Relaxed structures: P63/mmc Zr(0001) on P42/n Zr3Ge(110)

10 cells of Zr(0001) on 1 of Zr3Ge(110), with [1-100] along [001]; the film is strained by −2.6% and −3.2% in the plane and +2.0% along its normal. The learned potential PET-MAD placed the film on the substrate, for up to three pairs of terminations. DFT then relaxed up to 6 Å on each side of the interface, with the rest of the substrate held and the rest of the film rigid, and the same atoms of each slab alone.

The interface (Ge16Zr98), relaxed in r2SCAN+rVV10:
114
Lattice="5.4603 0 0 0 15.6675 0 0 0 40.32" pbc="T T F"
Zr 5.369 3.67 6.809
Zr 2.815 11.502 6.809
Ge 4.033 1.313 7.074
Ge 4.154 9.147 7.074
Ge 1.278 5.941 7.649
Ge 1.444 13.775 7.646
Zr 1.338 0.898 7.653
Zr 1.389 8.734 7.652
Zr 4.053 6.568 8.066
Zr 4.131 14.402 8.063
Zr 2.726 3.659 8.238
Zr 0.005 11.492 8.242
Zr 0.051 4.201 9.799
Zr 2.679 12.034 9.796
Zr 4.283 1.319 9.887
Zr 3.916 9.15 9.887
Ge 1.595 1.923 10.262
Zr 1.519 6.976 10.273
Ge 1.142 9.756 10.264
Zr 1.213 14.808 10.273
Ge 4.293 6.563 10.896
Ge 3.9 14.396 10.894
Zr 2.917 4.106 11.455
Zr 5.278 11.938 11.452
Zr 2.769 0.813 12.626
Zr 5.421 8.647 12.626
Zr 0.182 2.442 12.714
Zr 2.548 10.276 12.714
Zr 0.182 5.392 13.096
Zr 2.548 13.226 13.096
Zr 2.769 7.02 13.184
Zr 5.421 14.854 13.184
Zr 2.912 3.726 14.38
Zr 5.278 11.559 14.38
Ge 4.296 1.278 14.894
Ge 3.894 9.112 14.894
Zr 1.521 0.885 15.519
Ge 1.566 5.906 15.543
Zr 1.209 8.719 15.519
Ge 1.164 13.74 15.543
Zr 4.251 6.531 15.937
Zr 3.939 14.364 15.937
Zr 0.039 3.638 16.008
Zr 2.691 11.472 16.008
Zr 2.711 4.172 17.648
Zr 0.035 12.004 17.648
Zr 3.95 1.31 17.717
Zr 4.236 9.135 17.722
Ge 1.144 1.943 18.123
Zr 1.222 6.926 18.115
Ge 1.579 9.76 18.138
Zr 1.531 14.763 18.132
Ge 3.93 6.525 18.687
Ge 4.279 14.369 18.695
Zr 2.903 11.873 19.539
Zr 5.268 4.033 19.579
Zr 0.045 0.753 20.532
Zr 2.688 2.405 20.46
Zr 2.766 8.572 20.547
Zr 5.408 10.231 20.457
Zr 2.416 5.423 20.681
Zr 0.31 13.229 20.685
Zr 0.009 7.178 20.886
Zr 2.804 14.94 20.967
Zr 1.772 10.298 22.934
Zr 4.5 2.444 22.976
Zr 4.504 5.42 23.022
Zr 4.429 11.808 23.046
Zr 1.722 3.933 23.2
Zr 1.822 0.914 23.301
Zr 1.907 7.12 23.305
Zr 4.557 8.719 23.32
Zr 1.779 13.281 23.329
Zr 4.683 14.944 23.268
Zr 0.011 3.962 25.717
Zr 0.001 0.882 25.791
Zr 2.782 2.431 25.816
Zr 2.77 5.539 25.821
Zr 5.454 7.064 25.798
Zr 2.713 8.727 25.786
Zr 0.076 10.292 25.752
Zr 2.787 11.767 25.761
Zr 2.738 14.937 25.847
Zr 0.003 13.361 25.851
Zr 1.799 0.844 28.437
Zr 4.529 2.411 28.437
Zr 1.799 3.978 28.437
Zr 4.529 5.544 28.437
Zr 1.799 7.111 28.437
Zr 4.529 8.678 28.437
Zr 1.799 10.245 28.437
Zr 4.529 11.811 28.437
Zr 1.799 13.378 28.437
Zr 4.529 14.945 28.437
Zr 5.446 0.84 31.078
Zr 2.716 2.407 31.078
Zr 5.446 3.973 31.078
Zr 2.716 5.54 31.078
Zr 5.446 7.107 31.078
Zr 2.716 8.674 31.078
Zr 5.446 10.24 31.078
Zr 2.716 11.807 31.078
Zr 5.446 13.374 31.078
Zr 2.716 14.941 31.078
Zr 1.791 0.84 33.545
Zr 4.521 2.407 33.545
Zr 1.791 3.974 33.545
Zr 4.521 5.541 33.545
Zr 1.791 7.107 33.545
Zr 4.521 8.674 33.545
Zr 1.791 10.241 33.545
Zr 4.521 11.808 33.545
Zr 1.791 13.374 33.545
Zr 4.521 14.941 33.545

The strained slab of P63/mmc Zr(0001) alone (Zr50), relaxed in r2SCAN+rVV10:
50
Lattice="5.4603 0 0 0 15.6675 0 0 0 24" pbc="T T F"
Zr 1.861 10.237 6.998
Zr 1.864 0.837 7.126
Zr 4.559 2.401 7.111
Zr 1.868 3.969 7.128
Zr 4.57 5.542 7.096
Zr 4.57 8.69 7.137
Zr 4.568 11.783 7.138
Zr 4.569 14.932 7.1
Zr 1.86 7.128 7.156
Zr 1.858 13.345 7.152
Zr 0.038 0.834 9.566
Zr 2.762 2.401 9.609
Zr 0.037 3.97 9.561
Zr 2.771 5.538 9.596
Zr 0.021 7.094 9.584
Zr 2.765 8.708 9.582
Zr 0.098 10.236 9.576
Zr 2.765 11.767 9.584
Zr 0.022 13.376 9.584
Zr 2.768 14.934 9.593
Zr 1.829 0.84 12.266
Zr 4.559 2.406 12.266
Zr 1.829 3.973 12.266
Zr 4.559 5.54 12.266
Zr 1.829 7.107 12.266
Zr 4.559 8.673 12.266
Zr 1.829 10.24 12.266
Zr 4.559 11.807 12.266
Zr 1.829 13.374 12.266
Zr 4.559 14.94 12.266
Zr 0.016 0.836 14.906
Zr 2.746 2.402 14.906
Zr 0.016 3.969 14.906
Zr 2.746 5.536 14.906
Zr 0.016 7.103 14.906
Zr 2.746 8.669 14.906
Zr 0.016 10.236 14.906
Zr 2.746 11.803 14.906
Zr 0.016 13.37 14.906
Zr 2.746 14.936 14.906
Zr 1.821 0.836 17.373
Zr 4.551 2.403 17.373
Zr 1.821 3.97 17.373
Zr 4.551 5.536 17.373
Zr 1.821 7.103 17.373
Zr 4.551 8.67 17.373
Zr 1.821 10.236 17.373
Zr 4.551 11.803 17.373
Zr 1.821 13.37 17.373
Zr 4.551 14.937 17.373

The interface (Ge16Zr98), relaxed in r2SCAN+rVV10:
114
Lattice="5.4603 0 0 0 15.6675 0 0 0 40.32" pbc="T T F"
Zr 2.821 0.603 6.882
Zr 5.354 8.438 6.878
Zr 0.449 2.366 7.141
Zr 2.269 10.187 7.139
Zr 2.666 7.13 7.373
Zr 0.069 14.964 7.372
Zr 5.426 5.409 7.517
Zr 2.752 13.25 7.512
Zr 2.867 3.726 8.501
Zr 5.321 11.561 8.502
Ge 4.323 1.289 9.107
Ge 3.863 9.123 9.107
Zr 1.565 0.881 9.729
Zr 1.162 8.71 9.728
Ge 1.556 5.9 9.751
Ge 1.171 13.735 9.751
Zr 4.208 6.554 10.124
Zr 3.978 14.39 10.126
Zr 0.038 3.64 10.184
Zr 2.686 11.471 10.179
Zr 2.691 4.196 11.847
Zr 0.039 12.03 11.847
Zr 3.939 1.303 11.919
Zr 4.251 9.137 11.919
Ge 1.164 1.927 12.312
Zr 1.209 6.949 12.337
Ge 1.566 9.761 12.312
Zr 1.521 14.782 12.337
Ge 3.894 6.555 12.961
Ge 4.296 14.389 12.961
Zr 5.278 4.108 13.476
Zr 2.912 11.942 13.476
Zr 5.421 0.813 14.672
Zr 2.769 8.647 14.672
Zr 2.548 2.442 14.76
Zr 0.182 10.276 14.76
Zr 2.548 5.392 15.142
Zr 0.182 13.226 15.142
Zr 5.421 7.02 15.23
Zr 2.769 14.854 15.23
Zr 5.281 3.72 16.421
Zr 2.913 11.556 16.426
Ge 3.885 1.269 16.942
Ge 4.301 9.104 16.945
Zr 1.2 0.882 17.57
Ge 1.166 5.907 17.589
Zr 1.525 8.709 17.575
Ge 1.564 13.748 17.588
Zr 2.686 3.628 18.044
Zr 3.94 6.522 17.997
Zr 0.048 11.464 18.043
Zr 4.249 14.354 18.003
Zr 0.042 4.19 19.656
Zr 2.688 12.021 19.655
Zr 4.229 1.314 19.756
Zr 3.959 9.137 19.758
Ge 1.539 1.896 20.197
Zr 1.507 6.963 20.184
Ge 1.186 9.728 20.194
Zr 1.222 14.794 20.187
Ge 4.296 6.587 20.792
Ge 3.889 14.432 20.799
Zr 2.95 4.113 21.194
Zr 5.255 11.978 21.165
Zr 0.019 2.372 22.641
Zr 2.676 10.219 22.625
Zr 2.778 0.809 22.679
Zr 5.439 8.604 22.694
Zr 0.1 5.376 22.938
Zr 2.514 13.223 22.926
Zr 2.759 6.985 23.11
Zr 5.433 14.801 23.114
Zr 2.738 3.826 23.797
Zr 5.349 11.637 23.752
Zr 1.008 0.833 25.475
Zr 0.855 6.968 25.549
Zr 3.746 8.684 25.49
Zr 3.535 14.796 25.538
Zr 3.725 2.057 25.7
Zr 1.013 9.906 25.672
Zr 3.394 11.701 25.735
Zr 0.683 3.843 25.767
Zr 3.647 5.577 25.832
Zr 0.856 13.369 25.837
Zr 2.665 0.673 28.359
Zr 5.395 2.24 28.359
Zr 2.665 3.807 28.359
Zr 5.395 5.373 28.359
Zr 2.665 6.94 28.359
Zr 5.395 8.507 28.359
Zr 2.665 10.073 28.359
Zr 5.395 11.64 28.359
Zr 2.665 13.207 28.359
Zr 5.395 14.774 28.359
Zr 0.851 0.669 30.999
Zr 3.582 2.236 30.999
Zr 0.851 3.803 30.999
Zr 3.582 5.369 30.999
Zr 0.851 6.936 30.999
Zr 3.582 8.503 30.999
Zr 0.851 10.069 30.999
Zr 3.582 11.636 30.999
Zr 0.851 13.203 30.999
Zr 3.582 14.77 30.999
Zr 2.656 0.669 33.466
Zr 5.387 2.236 33.466
Zr 2.656 3.803 33.466
Zr 5.387 5.37 33.466
Zr 2.656 6.936 33.466
Zr 5.387 8.503 33.466
Zr 2.656 10.07 33.466
Zr 5.387 11.637 33.466
Zr 2.656 13.203 33.466
Zr 5.387 14.77 33.466

The interface (Ge16Zr98), relaxed in r2SCAN+rVV10:
114
Lattice="5.4603 0 0 0 15.6675 0 0 0 40.32" pbc="T T F"
Zr 0.085 4.197 6.976
Zr 2.651 12.028 6.974
Zr 4.172 1.317 7.108
Zr 4.027 9.147 7.103
Ge 1.477 1.843 7.235
Ge 1.26 9.675 7.236
Zr 1.511 6.909 7.477
Zr 1.224 14.742 7.474
Ge 4.256 6.489 7.862
Ge 3.938 14.322 7.863
Zr 2.851 4.028 8.48
Zr 5.359 11.868 8.483
Zr 2.751 0.771 9.661
Zr 0.086 2.462 9.717
Zr 5.437 8.606 9.659
Zr 2.648 10.296 9.714
Zr 0.196 5.367 10.066
Zr 2.532 13.2 10.069
Zr 2.77 7.022 10.198
Zr 5.421 14.857 10.197
Zr 2.89 3.72 11.432
Zr 5.297 11.556 11.431
Ge 4.296 1.278 11.919
Ge 3.894 9.112 11.919
Zr 1.521 0.885 12.544
Zr 1.209 8.719 12.544
Ge 1.566 5.906 12.569
Ge 1.164 13.74 12.569
Zr 0.039 3.638 13.033
Zr 4.251 6.531 12.962
Zr 2.691 11.472 13.033
Zr 3.939 14.364 12.962
Zr 3.939 1.303 14.732
Zr 2.691 4.196 14.66
Zr 4.251 9.137 14.732
Zr 0.039 12.03 14.66
Ge 1.164 1.927 15.125
Zr 1.209 6.949 15.15
Ge 1.566 9.761 15.125
Zr 1.521 14.782 15.15
Ge 3.894 6.555 15.774
Ge 4.296 14.389 15.774
Zr 5.302 4.107 16.287
Zr 2.888 11.943 16.282
Zr 0.002 0.796 17.481
Zr 2.706 8.61 17.469
Zr 2.592 2.43 17.596
Zr 0.12 10.274 17.571
Zr 2.489 5.36 17.915
Zr 0.256 13.197 17.899
Zr 5.447 7.05 18.024
Zr 2.743 14.89 18.022
Zr 5.359 3.693 19.246
Zr 2.845 11.524 19.237
Ge 4.179 9.091 19.738
Ge 4.001 1.259 19.797
Zr 1.294 0.85 20.292
Zr 1.416 8.651 20.312
Zr 3.957 6.455 20.492
Ge 1.572 13.705 20.546
Zr 4.281 14.281 20.477
Ge 1.198 5.857 20.555
Zr 0.011 11.394 20.717
Zr 2.739 3.55 20.791
Zr 3.279 9.206 22.525
Zr 5.025 1.359 22.613
Zr 5.324 4.365 22.64
Zr 2.956 12.203 22.577
Zr 2.583 15.361 22.939
Zr 0.171 7.5 23.013
Zr 2.788 6.009 23.098
Zr 5.452 13.812 23.117
Zr 0.423 10.622 23.381
Zr 2.484 2.796 23.474
Zr 3.575 10.624 25.434
Zr 0.884 5.824 25.49
Zr 3.534 13.711 25.535
Zr 0.877 15.417 25.514
Zr 3.62 1.061 25.61
Zr 0.651 2.764 25.578
Zr 3.678 7.561 25.575
Zr 3.648 4.452 25.661
Zr 0.98 8.944 25.685
Zr 0.943 12.235 25.691
Zr 5.401 1.202 28.259
Zr 2.671 2.769 28.259
Zr 5.401 4.336 28.259
Zr 2.671 5.903 28.259
Zr 5.401 7.47 28.259
Zr 2.671 9.036 28.259
Zr 5.401 10.603 28.259
Zr 2.671 12.17 28.259
Zr 5.401 13.736 28.259
Zr 2.671 15.303 28.259
Zr 3.588 1.198 30.899
Zr 0.858 2.765 30.899
Zr 3.588 4.332 30.899
Zr 0.858 5.899 30.899
Zr 3.588 7.465 30.899
Zr 0.858 9.032 30.899
Zr 3.588 10.599 30.899
Zr 0.858 12.166 30.899
Zr 3.588 13.732 30.899
Zr 0.858 15.299 30.899
Zr 5.393 1.199 33.366
Zr 2.663 2.766 33.366
Zr 5.393 4.332 33.366
Zr 2.663 5.899 33.366
Zr 5.393 7.466 33.366
Zr 2.663 9.033 33.366
Zr 5.393 10.599 33.366
Zr 2.663 12.166 33.366
Zr 5.393 13.733 33.366
Zr 2.663 15.3 33.366
